Relaxed point defects in Zr3Mn2Ge3 (Cmcm)

Each is one defect in a periodic cell, named by the atoms that it adds and removes. Nearby atoms may have rearranged, and its site needn't be the most stable one. Unless it was free, the lattice is the bulk crystal's, which may come from another functional.

One Zr vacancy (Ge36Mn24Zr35, net moment 1.8 μB), relaxed in r2SCAN:
95
Lattice="0 10.8383 0 -11.6778 0 0 -23.3556 0 13.3711" pbc="T T T"
Ge -11.678 1.147 0.57
Ge -7.787 1.143 0.558
Ge -3.891 1.143 0.558
Ge -9.77 6.517 0.591
Ge -1.908 6.517 0.591
Ge -5.839 6.566 0.561
Mn -7.804 7.878 1.15
Mn -3.874 7.878 1.15
Mn -13.62 2.503 1.167
Mn -9.736 2.503 1.167
Mn -5.839 2.473 1.161
Mn -11.678 7.875 1.163
Zr -7.767 4.75 1.579
Zr -3.911 4.75 1.579
Zr -13.625 10.166 1.56
Zr -9.731 10.166 1.56
Zr -5.839 10.167 1.561
Zr -15.566 1.57 3.346
Zr -7.79 1.57 3.346
Ge -13.591 3.774 3.329
Ge -9.765 3.774 3.329
Zr -13.666 7.02 3.349
Zr -9.689 7.02 3.349
Zr -5.839 6.987 3.343
Ge -15.576 9.194 3.342
Ge -11.678 9.193 3.33
Ge -7.78 9.194 3.342
Zr -11.678 1.571 3.356
Ge -17.517 3.77 3.355
Zr -19.479 4.733 5.115
Zr -15.555 4.733 5.115
Zr -17.517 10.151 5.129
Zr -13.622 10.157 5.125
Zr -9.734 10.157 5.125
Zr -11.678 4.712 5.158
Mn -17.517 2.461 5.535
Mn -13.633 2.456 5.527
Mn -9.722 2.456 5.527
Mn -19.468 7.874 5.522
Mn -15.566 7.874 5.522
Mn -11.678 7.86 5.494
Ge -19.459 1.125 6.134
Ge -15.575 1.125 6.134
Ge -11.678 1.128 6.134
Ge -21.411 6.548 6.141
Ge -17.517 6.548 6.124
Ge -13.623 6.548 6.141
Ge -21.408 4.273 7.246
Ge -17.517 4.282 7.24
Ge -13.626 4.273 7.246
Ge -23.356 9.683 7.235
Ge -19.465 9.69 7.242
Ge -15.568 9.69 7.242
Mn -23.356 2.944 7.846
Mn -19.458 2.946 7.849
Mn -15.576 2.946 7.849
Mn -17.517 8.362 7.849
Mn -25.301 8.363 7.861
Mn -21.41 8.363 7.861
Zr -17.517 0.663 8.25
Zr -25.299 0.664 8.25
Zr -21.413 0.664 8.25
Zr -23.356 6.081 8.265
Zr -19.465 6.088 8.253
Zr -15.568 6.088 8.253
Ge -27.248 1.637 10.028
Ge -23.356 1.647 10.031
Ge -19.463 1.637 10.028
Zr -25.305 3.846 10.028
Zr -21.406 3.846 10.028
Zr -17.517 3.848 10.027
Ge -29.195 7.055 10.031
Ge -25.298 7.056 10.05
Ge -21.414 7.056 10.05
Zr -27.245 9.267 10.032
Zr -23.356 9.266 10.037
Zr -19.466 9.267 10.032
Zr -29.195 0.677 11.814
Zr -25.3 0.684 11.818
Zr -21.411 0.684 11.818
Zr -31.14 6.097 11.826
Zr -27.249 6.097 11.826
Zr -23.356 6.083 11.848
Mn -31.134 2.96 12.201
Mn -27.255 2.96 12.201
Mn -23.356 2.979 12.221
Mn -29.195 8.378 12.201
Mn -25.308 8.366 12.239
Mn -21.404 8.366 12.239
Ge -33.073 4.289 12.817
Ge -29.195 4.291 12.82
Ge -25.316 4.289 12.817
Ge -31.138 9.71 12.818
Ge -27.251 9.71 12.818
Ge -23.356 9.708 12.824

One Mn vacancy (Ge36Mn23Zr36, net moment 3.9 μB), relaxed in r2SCAN:
95
Lattice="0 10.8383 0 -11.6778 0 0 -23.3556 0 13.3711" pbc="T T T"
Ge -11.678 1.075 0.53
Ge -7.804 1.131 0.56
Ge -3.874 1.131 0.56
Ge -5.839 6.564 0.55
Ge -9.932 6.734 0.617
Ge -1.745 6.734 0.617
Mn -13.594 2.468 1.136
Mn -9.762 2.468 1.136
Mn -7.816 7.862 1.137
Mn -3.862 7.862 1.137
Mn -5.839 2.461 1.155
Zr -7.801 4.774 1.549
Zr -3.876 4.774 1.549
Zr -13.598 10.094 1.533
Zr -9.757 10.094 1.533
Zr -11.678 4.764 1.564
Zr -5.839 10.158 1.552
Zr -15.564 1.564 3.332
Zr -11.678 1.561 3.334
Zr -7.791 1.564 3.332
Ge -13.623 3.772 3.334
Ge -9.733 3.772 3.334
Ge -5.839 3.782 3.324
Zr -5.839 6.98 3.335
Ge -11.678 9.15 3.307
Ge -15.571 9.189 3.33
Ge -7.784 9.189 3.33
Zr -13.657 6.967 3.368
Zr -9.699 6.967 3.368
Zr -19.463 4.741 5.119
Zr -15.571 4.741 5.119
Zr -11.678 4.747 5.115
Zr -17.517 10.169 5.11
Zr -13.613 10.163 5.112
Zr -9.743 10.163 5.112
Mn -17.517 2.463 5.51
Mn -13.619 2.465 5.517
Mn -9.736 2.465 5.517
Mn -19.466 7.885 5.515
Mn -15.567 7.885 5.515
Mn -11.678 7.889 5.51
Ge -19.466 1.138 6.12
Ge -15.567 1.138 6.12
Ge -11.678 1.136 6.13
Ge -21.411 6.554 6.134
Ge -17.517 6.554 6.124
Ge -13.622 6.554 6.134
Ge -21.41 4.281 7.24
Ge -17.517 4.278 7.235
Ge -13.623 4.281 7.24
Ge -23.356 9.698 7.24
Ge -19.463 9.708 7.226
Ge -15.57 9.708 7.226
Mn -19.463 2.952 7.847
Mn -15.57 2.952 7.847
Mn -25.308 8.378 7.841
Mn -21.403 8.378 7.841
Mn -17.517 8.376 7.838
Mn -23.356 2.953 7.85
Zr -25.3 0.677 8.243
Zr -21.412 0.677 8.243
Zr -17.517 0.679 8.24
Zr -23.356 6.095 8.24
Zr -19.46 6.09 8.241
Zr -15.574 6.09 8.241
Ge -27.243 1.646 10.032
Ge -19.469 1.646 10.032
Ge -23.356 1.653 10.034
Zr -25.295 3.863 10.039
Zr -21.416 3.863 10.039
Zr -17.517 3.853 10.027
Ge -25.309 7.059 10.014
Ge -21.402 7.059 10.014
Ge -17.517 7.058 10.022
Zr -27.256 9.275 10.015
Zr -23.356 9.274 10.038
Zr -19.455 9.275 10.015
Zr -29.195 0.686 11.812
Zr -25.286 0.655 11.801
Zr -21.425 0.655 11.801
Zr -31.143 6.105 11.817
Zr -27.246 6.105 11.817
Zr -23.356 6.129 11.803
Mn -31.167 2.963 12.217
Mn -27.222 2.963 12.217
Mn -23.356 2.974 12.232
Mn -29.195 8.372 12.196
Mn -25.344 8.388 12.158
Mn -21.367 8.388 12.158
Ge -29.195 4.282 12.813
Ge -33.09 4.357 12.841
Ge -25.299 4.357 12.841
Ge -31.126 9.708 12.809
Ge -27.263 9.708 12.809
Ge -23.356 9.57 12.865

One Ge vacancy (Ge35Mn24Zr36, net moment 1 μB), relaxed in r2SCAN:
95
Lattice="0 10.8383 0 -11.6778 0 0 -23.3556 0 13.3711" pbc="T T T"
Ge -7.894 1.214 0.578
Ge -3.784 1.214 0.578
Ge -5.839 6.538 0.568
Ge -9.747 6.559 0.551
Ge -1.931 6.559 0.551
Mn -13.185 2.276 1.084
Mn -10.17 2.276 1.084
Mn -5.839 2.439 1.134
Mn -11.678 7.966 1.095
Mn -7.785 7.878 1.165
Mn -3.893 7.878 1.165
Zr -7.81 4.709 1.541
Zr -3.867 4.709 1.541
Zr -11.678 4.756 1.564
Zr -13.653 10.162 1.579
Zr -9.702 10.162 1.579
Zr -5.839 10.209 1.558
Zr -15.567 1.561 3.347
Zr -7.789 1.561 3.347
Ge -13.615 3.731 3.319
Ge -9.741 3.731 3.319
Ge -5.839 3.762 3.321
Zr -13.62 6.993 3.338
Zr -9.735 6.993 3.338
Zr -5.839 6.978 3.34
Ge -15.581 9.197 3.343
Ge -11.678 9.208 3.339
Ge -7.775 9.197 3.343
Zr -11.678 1.535 3.409
Zr -19.471 4.737 5.109
Zr -15.563 4.737 5.109
Zr -11.678 4.747 5.116
Zr -13.623 10.149 5.139
Zr -9.732 10.149 5.139
Zr -17.517 10.165 5.128
Mn -17.517 2.459 5.51
Mn -13.607 2.46 5.525
Mn -9.749 2.46 5.525
Mn -19.459 7.881 5.521
Mn -15.575 7.881 5.521
Mn -11.678 7.885 5.527
Ge -19.468 1.136 6.127
Ge -15.565 1.136 6.127
Ge -17.517 6.548 6.127
Ge -21.407 6.556 6.127
Ge -13.626 6.556 6.127
Ge -11.678 1.115 6.166
Ge -21.41 4.285 7.235
Ge -17.517 4.284 7.225
Ge -13.623 4.285 7.235
Ge -19.463 9.698 7.244
Ge -15.57 9.698 7.244
Ge -23.356 9.688 7.265
Mn -23.356 2.956 7.848
Mn -19.461 2.956 7.835
Mn -15.572 2.956 7.835
Mn -25.305 8.367 7.856
Mn -21.406 8.367 7.856
Mn -17.517 8.369 7.852
Zr -17.517 0.67 8.236
Zr -23.356 6.095 8.249
Zr -19.464 6.097 8.246
Zr -15.569 6.097 8.246
Zr -25.306 0.672 8.257
Zr -21.406 0.672 8.257
Ge -23.356 1.647 10.04
Ge -27.27 1.656 10.011
Ge -19.441 1.656 10.011
Zr -25.298 3.856 10.027
Zr -21.414 3.856 10.027
Zr -17.517 3.872 10.015
Ge -29.195 7.061 10.041
Ge -25.3 7.074 10.042
Ge -21.412 7.074 10.042
Zr -27.251 9.269 10.035
Zr -19.46 9.269 10.035
Zr -23.356 9.287 10.063
Zr -29.195 0.684 11.827
Zr -25.37 0.678 11.762
Zr -21.342 0.678 11.762
Zr -31.153 6.102 11.82
Zr -27.236 6.102 11.82
Zr -23.356 6.078 11.804
Mn -31.132 2.976 12.18
Mn -27.258 2.976 12.18
Mn -29.195 8.372 12.228
Mn -25.198 8.433 12.234
Mn -21.514 8.433 12.234
Mn -23.356 2.862 12.274
Ge -33.104 4.254 12.822
Ge -29.195 4.29 12.809
Ge -25.285 4.254 12.822
Ge -31.147 9.707 12.826
Ge -27.242 9.707 12.826
Ge -23.356 10.015 12.926
